Relaxed structures from a DFT study of Ir(CH2CHCH2)(CO)2 adsorbed on Ir(211)

They can include metastable forms and reference structures, such as a clean host or a free molecule. Learned potentials proposed many of the starting structures, and made any amorphous part.

A slab (C5H5Ir73O2), relaxed in rev-vdW-DF2 with the first 36 atoms held:
85
Lattice="10.5678 0 0 -2.1136 10.3543 0 0 0 25" pbc="T T F"
Ir 9.511 0.863 6
Ir 7.397 2.589 6
Ir 5.284 4.314 6
Ir 3.17 6.04 6
Ir 1.057 7.766 6
Ir -1.057 9.492 6
Ir 3.523 0 6.788
Ir 1.409 1.726 6.788
Ir -0.705 3.451 6.788
Ir 7.75 5.177 6.788
Ir 5.636 6.903 6.788
Ir 3.523 8.629 6.788
Ir 5.988 0.863 7.575
Ir 3.875 2.589 7.575
Ir 1.761 4.314 7.575
Ir -0.352 6.04 7.575
Ir 8.102 7.766 7.575
Ir 5.988 9.492 7.575
Ir 0 0 8.363
Ir 8.454 1.726 8.363
Ir 6.341 3.451 8.363
Ir 4.227 5.177 8.363
Ir 2.114 6.903 8.363
Ir 0 8.629 8.363
Ir 2.466 0.863 9.151
Ir 0.352 2.589 9.151
Ir 8.806 4.314 9.151
Ir 6.693 6.04 9.151
Ir 4.579 7.766 9.151
Ir 2.466 9.492 9.151
Ir 7.045 0 9.938
Ir 4.932 1.726 9.938
Ir 2.818 3.451 9.938
Ir 0.705 5.177 9.938
Ir -1.409 6.903 9.938
Ir 7.045 8.629 9.938
Ir 9.5 0.841 10.713
Ir 7.395 2.562 10.696
Ir 5.263 4.295 10.719
Ir 3.147 6.028 10.701
Ir 1.036 7.753 10.719
Ir -1.071 9.476 10.717
Ir 1.392 1.702 11.461
Ir 9.851 3.431 11.452
Ir 7.719 5.149 11.466
Ir 5.615 6.87 11.474
Ir 3.496 8.609 11.46
Ir 1.386 10.338 11.463
Ir 5.995 0.876 12.256
Ir 3.875 2.6 12.271
Ir 1.786 4.316 12.273
Ir -0.341 6.056 12.265
Ir 8.101 7.757 12.26
Ir 5.99 9.502 12.258
Ir 0.004 0.003 13.148
Ir 8.451 1.73 13.127
Ir 6.358 3.443 13.078
Ir 4.219 5.198 13.145
Ir 2.11 6.902 13.12
Ir 0.003 8.639 13.148
Ir 2.45 0.864 13.795
Ir 0.321 2.561 13.767
Ir 8.816 4.303 13.777
Ir 6.676 6.026 13.83
Ir 4.559 7.778 13.78
Ir 2.456 9.493 13.779
Ir 0.622 5.076 14.528
Ir 9.096 6.854 14.5
Ir 6.983 8.574 14.5
Ir 4.891 10.278 14.504
Ir 4.897 1.629 14.59
Ir 2.743 3.439 14.585
Ir 5.32 4.237 15.476
C 5.3 2.414 16.41
C 2.582 4.468 16.528
C 1.389 5.343 16.456
C 6.66 4.852 16.617
H 3.896 6.177 16.645
H 1.595 6.41 16.618
C 3.895 5.091 16.826
H 2.406 3.519 17.069
H 0.543 4.995 17.074
O 7.426 5.184 17.419
O 5.457 1.997 17.507
H 4.231 4.873 17.85

A slab (C5H5Ir73O2), relaxed in rev-vdW-DF2 with the first 36 atoms held:
85
Lattice="10.5678 0 0 -2.1136 10.3543 0 0 0 25" pbc="T T F"
Ir 9.511 0.863 6
Ir 7.397 2.589 6
Ir 5.284 4.314 6
Ir 3.17 6.04 6
Ir 1.057 7.766 6
Ir -1.057 9.492 6
Ir 3.523 0 6.788
Ir 1.409 1.726 6.788
Ir -0.705 3.451 6.788
Ir 7.75 5.177 6.788
Ir 5.636 6.903 6.788
Ir 3.523 8.629 6.788
Ir 5.988 0.863 7.575
Ir 3.875 2.589 7.575
Ir 1.761 4.314 7.575
Ir -0.352 6.04 7.575
Ir 8.102 7.766 7.575
Ir 5.988 9.492 7.575
Ir 0 0 8.363
Ir 8.454 1.726 8.363
Ir 6.341 3.451 8.363
Ir 4.227 5.177 8.363
Ir 2.114 6.903 8.363
Ir 0 8.629 8.363
Ir 2.466 0.863 9.151
Ir 0.352 2.589 9.151
Ir 8.806 4.314 9.151
Ir 6.693 6.04 9.151
Ir 4.579 7.766 9.151
Ir 2.466 9.492 9.151
Ir 7.045 0 9.938
Ir 4.932 1.726 9.938
Ir 2.818 3.451 9.938
Ir 0.705 5.177 9.938
Ir -1.409 6.903 9.938
Ir 7.045 8.629 9.938
Ir 9.491 0.848 10.712
Ir 7.384 2.574 10.717
Ir 5.271 4.292 10.71
Ir 3.162 6.015 10.697
Ir 1.037 7.746 10.725
Ir -1.08 9.484 10.702
Ir 1.387 1.71 11.456
Ir 9.841 3.435 11.461
Ir 7.733 5.155 11.461
Ir 5.624 6.879 11.451
Ir 3.492 8.601 11.466
Ir 1.392 10.328 11.467
Ir 5.99 0.854 12.263
Ir 3.879 2.599 12.258
Ir 1.761 4.336 12.256
Ir -0.365 6.056 12.296
Ir 8.118 7.76 12.267
Ir 6.005 9.487 12.273
Ir 0.012 0.01 13.12
Ir 8.459 1.726 13.142
Ir 6.342 3.455 13.148
Ir 4.222 5.18 13.129
Ir 2.132 6.899 13.106
Ir -0.013 8.651 13.12
Ir 2.448 0.876 13.777
Ir 0.345 2.593 13.781
Ir 8.792 4.282 13.781
Ir 6.652 6.021 13.76
Ir 4.585 7.746 13.774
Ir 2.454 9.483 13.828
Ir 4.873 1.673 14.502
Ir 2.781 3.378 14.501
Ir 6.973 8.609 14.503
Ir 4.883 10.289 14.502
Ir 0.686 5.092 14.581
Ir 9.085 6.856 14.592
Ir 1.035 7.762 15.494
C 1.246 5.924 16.343
C 8.803 7.917 16.476
H 7.906 8.604 16.476
H -0.491 9.647 16.645
C 8.545 6.526 16.668
C 2.291 8.508 16.652
H 7.514 6.188 16.787
C -0.471 8.563 16.82
H 9.293 5.91 17.171
O 1.574 5.503 17.402
O 3.003 8.92 17.467
H -0.178 8.353 17.86

A slab (C5H5Ir73O2), relaxed in rev-vdW-DF2 with the first 36 atoms held:
85
Lattice="10.5678 0 0 -2.1136 10.3543 0 0 0 25" pbc="T T F"
Ir 9.511 0.863 6
Ir 7.397 2.589 6
Ir 5.284 4.314 6
Ir 3.17 6.04 6
Ir 1.057 7.766 6
Ir -1.057 9.492 6
Ir 3.523 0 6.788
Ir 1.409 1.726 6.788
Ir -0.705 3.451 6.788
Ir 7.75 5.177 6.788
Ir 5.636 6.903 6.788
Ir 3.523 8.629 6.788
Ir 5.988 0.863 7.575
Ir 3.875 2.589 7.575
Ir 1.761 4.314 7.575
Ir -0.352 6.04 7.575
Ir 8.102 7.766 7.575
Ir 5.988 9.492 7.575
Ir 0 0 8.363
Ir 8.454 1.726 8.363
Ir 6.341 3.451 8.363
Ir 4.227 5.177 8.363
Ir 2.114 6.903 8.363
Ir 0 8.629 8.363
Ir 2.466 0.863 9.151
Ir 0.352 2.589 9.151
Ir 8.806 4.314 9.151
Ir 6.693 6.04 9.151
Ir 4.579 7.766 9.151
Ir 2.466 9.492 9.151
Ir 7.045 0 9.938
Ir 4.932 1.726 9.938
Ir 2.818 3.451 9.938
Ir 0.705 5.177 9.938
Ir -1.409 6.903 9.938
Ir 7.045 8.629 9.938
Ir 9.488 0.851 10.712
Ir 7.38 2.569 10.721
Ir 5.271 4.292 10.706
Ir 3.159 6.018 10.705
Ir 1.046 7.749 10.723
Ir -1.08 9.487 10.699
Ir 1.389 1.715 11.456
Ir 9.836 3.431 11.461
Ir 7.731 5.151 11.458
Ir 5.624 6.88 11.454
Ir 3.495 8.607 11.475
Ir 1.396 10.324 11.473
Ir 5.983 0.83 12.279
Ir 3.883 2.595 12.255
Ir 1.757 4.34 12.26
Ir -0.35 6.045 12.266
Ir 8.122 7.76 12.259
Ir 6.007 9.485 12.28
Ir 0.013 0.022 13.11
Ir 6.338 3.451 13.143
Ir 4.224 5.184 13.125
Ir 2.127 6.907 13.12
Ir -0.023 8.652 13.08
Ir 8.46 1.738 13.155
Ir 2.449 0.884 13.773
Ir 0.347 2.591 13.778
Ir 8.785 4.308 13.785
Ir 6.648 6.005 13.767
Ir 4.598 7.744 13.77
Ir 2.469 9.476 14.009
Ir 4.874 1.718 14.502
Ir 2.782 3.382 14.5
Ir 7.011 8.6 14.524
Ir 4.944 10.304 14.507
Ir 0.688 5.097 14.588
Ir 9.057 6.845 14.551
Ir 0.937 7.736 15.445
C 2.349 9.059 16.029
C 1.62 5.942 16.177
C 8.523 7.933 16.291
H 7.659 8.723 16.339
H -0.7 9.678 16.509
C -0.766 8.595 16.662
H 8.199 7.15 16.995
O 2.857 9.468 17.017
O 2.248 5.586 17.114
C 0.179 7.944 17.493
H -0.082 6.972 17.919
H 0.881 8.533 18.083

A slab (C5H5Ir73O2), relaxed in rev-vdW-DF2 with the first 36 atoms held:
85
Lattice="10.5678 0 0 -2.1136 10.3543 0 0 0 25" pbc="T T F"
Ir 9.511 0.863 6
Ir 7.397 2.589 6
Ir 5.284 4.314 6
Ir 3.17 6.04 6
Ir 1.057 7.766 6
Ir -1.057 9.492 6
Ir 3.523 0 6.788
Ir 1.409 1.726 6.788
Ir -0.705 3.451 6.788
Ir 7.75 5.177 6.788
Ir 5.636 6.903 6.788
Ir 3.523 8.629 6.788
Ir 5.988 0.863 7.575
Ir 3.875 2.589 7.575
Ir 1.761 4.314 7.575
Ir -0.352 6.04 7.575
Ir 8.102 7.766 7.575
Ir 5.988 9.492 7.575
Ir 0 0 8.363
Ir 8.454 1.726 8.363
Ir 6.341 3.451 8.363
Ir 4.227 5.177 8.363
Ir 2.114 6.903 8.363
Ir 0 8.629 8.363
Ir 2.466 0.863 9.151
Ir 0.352 2.589 9.151
Ir 8.806 4.314 9.151
Ir 6.693 6.04 9.151
Ir 4.579 7.766 9.151
Ir 2.466 9.492 9.151
Ir 7.045 0 9.938
Ir 4.932 1.726 9.938
Ir 2.818 3.451 9.938
Ir 0.705 5.177 9.938
Ir -1.409 6.903 9.938
Ir 7.045 8.629 9.938
Ir 9.496 0.844 10.72
Ir 7.388 2.566 10.715
Ir 5.277 4.289 10.698
Ir 3.157 6.023 10.725
Ir 1.033 7.758 10.694
Ir -1.076 9.479 10.714
Ir 1.386 1.703 11.457
Ir 9.849 3.424 11.461
Ir 7.736 5.149 11.456
Ir 5.603 6.877 11.482
Ir 3.508 8.594 11.473
Ir 1.391 10.34 11.453
Ir 8.105 7.772 12.248
Ir 6.001 0.874 12.26
Ir 3.871 2.622 12.274
Ir 1.775 4.306 12.263
Ir -0.333 6.04 12.259
Ir 5.97 9.467 12.27
Ir 6.334 3.453 13.113
Ir 4.248 5.174 13.142
Ir 2.091 6.921 13.088
Ir 0.007 8.628 13.125
Ir 0.002 0.005 13.157
Ir 8.464 1.73 13.15
Ir 2.447 0.838 13.767
Ir 0.353 2.579 13.789
Ir 8.789 4.306 13.775
Ir 6.724 6.022 13.778
Ir 2.451 9.505 13.773
Ir 4.577 7.751 14.027
Ir 4.85 1.63 14.53
Ir 0.625 5.118 14.518
Ir 9.114 6.837 14.5
Ir 7.066 8.57 14.501
Ir 4.901 10.346 14.497
Ir 2.802 3.376 14.61
Ir 3.022 5.987 15.438
C 4.3 7.547 16.003
H 5.305 4.991 16.44
C 4.978 2.374 16.477
C 3.889 3.375 16.536
H 5.985 2.781 16.648
C 4.263 4.797 16.736
C 1.851 6.355 16.84
O 4.635 8.011 17.036
H 4.797 1.475 17.089
H 3.01 3.048 17.119
O 1.173 6.612 17.744
H 4.093 5.144 17.765
